Relaxed surfaces of AgLaTe2 (P3m1)

Miller indices refer to the conventional cell with roughly a = 4.7 Å, c = 7.4 Å. A slab's termination, or an adsorbate's site, needn't be the most stable one. Unless it was free, the lattice is the bulk crystal's, which may come from another functional.

A (10-12) slab (6 Ag, 6 La and 12 Te atoms), relaxed in r2SCAN with the first 8 atoms held:
24
Lattice="4.6772 0 0 0 10.8846 0 0 0 30.0318" pbc="T T F"
Te 0 3.47 13.231
Ag 2.339 1.879 13.479
La 2.339 5.742 13.741
Te 0 7.875 14.096
Te 2.339 0.455 15.936
Ag 0 9.749 16.184
La 0 2.727 16.446
Te 2.339 4.86 16.801
Te 0 9.614 7.797
Te 0 3.08 8.386
Ag 2.339 8.314 8.479
La 2.339 1.048 8.555
Te 2.339 6.408 10.504
Ag 0 4.693 10.632
La 0 8.693 11.024
Te 2.339 10.83 11.477
Te 0 8.288 18.599
Ag 2.339 6.57 19.037
La 2.339 10.599 19.173
Te 0 1.84 19.509
Ag 0 4.348 20.586
Te 2.339 5.421 21.59
La 0 7.699 21.676
Te 2.339 9.739 22.21

A (11-20) slab (7 Ag, 7 La and 14 Te atoms), relaxed in r2SCAN:
28
Lattice="7.2696 0 0 0 8.1011 0 0 0 29.6715" pbc="T T F"
Te 4.399 7.935 7.618
Te 1.065 2.742 7.752
La 2.815 5.339 8.105
Ag 6.856 0.556 8.564
La 2.883 1.287 10.001
Ag 0.159 3.949 10.071
Te 4.599 4.01 10.205
Te 0.918 6.73 10.184
Te 1.013 2.671 12.481
La 2.87 5.377 12.545
Te 4.54 8.082 12.462
Ag 0.061 0.019 12.553
La 2.883 1.324 14.836
Ag 0.138 3.981 14.836
Te 4.593 4.021 14.836
Te 0.962 6.716 14.836
Ag 0.061 0.019 17.118
La 2.87 5.377 17.126
Te 1.013 2.671 17.191
Te 4.54 8.082 17.209
Te 4.599 4.01 19.466
Te 0.918 6.73 19.488
Ag 0.159 3.949 19.6
La 2.883 1.287 19.671
Ag 6.856 0.556 21.107
La 2.815 5.339 21.567
Te 1.065 2.742 21.92
Te 4.399 7.935 22.053

A (10-13) slab (7 Ag, 7 La and 14 Te atoms), relaxed in r2SCAN with the first 10 atoms held:
28
Lattice="4.6772 0 0 2.3386 14.1601 0 0 0 29.8681" pbc="T T F"
Te 4.677 8.847 12.039
La 2.339 10.98 12.974
Te 4.677 13.005 13.73
Ag 4.677 3.761 14.058
Te 2.339 5.371 14.119
La 4.677 7.504 15.054
Te 2.339 9.529 15.81
Ag 2.339 0.285 16.138
Te 4.677 1.895 16.198
La 2.339 4.028 17.133
Te 2.339 1.903 7.892
Ag 4.677 0.536 8.33
La 4.677 4.04 9.076
Te 2.339 6.068 9.265
Te 2.339 12.325 9.762
Ag 4.677 10.97 10.324
La 2.339 0.338 10.917
Te 4.677 2.316 11.689
Ag 2.339 7.076 11.852
Te 4.677 6.08 17.854
Te 4.677 12.588 18.234
Ag 2.339 10.862 18.34
La 4.677 0.654 19.321
Ag 4.677 8.307 19.436
Te 2.339 2.661 19.932
Te 2.339 9.184 20.589
La 4.677 11.404 21.131
Te 2.339 13.28 22.081

A (0001) slab (2 Ag, 2 La and 4 Te atoms), relaxed in r2SCAN with the first 4 atoms held:
8
Lattice="4.6772 0 0 -2.3386 4.0505 0 0 0 27.3735" pbc="T T F"
La 0 2.7 10.595
Te 0 0 12.284
Ag 0 0 15.09
Te 2.339 1.35 15.967
Ag 0 0 8.445
Te 2.339 1.35 8.431
La 0 2.7 18
Te 0 0 19.578
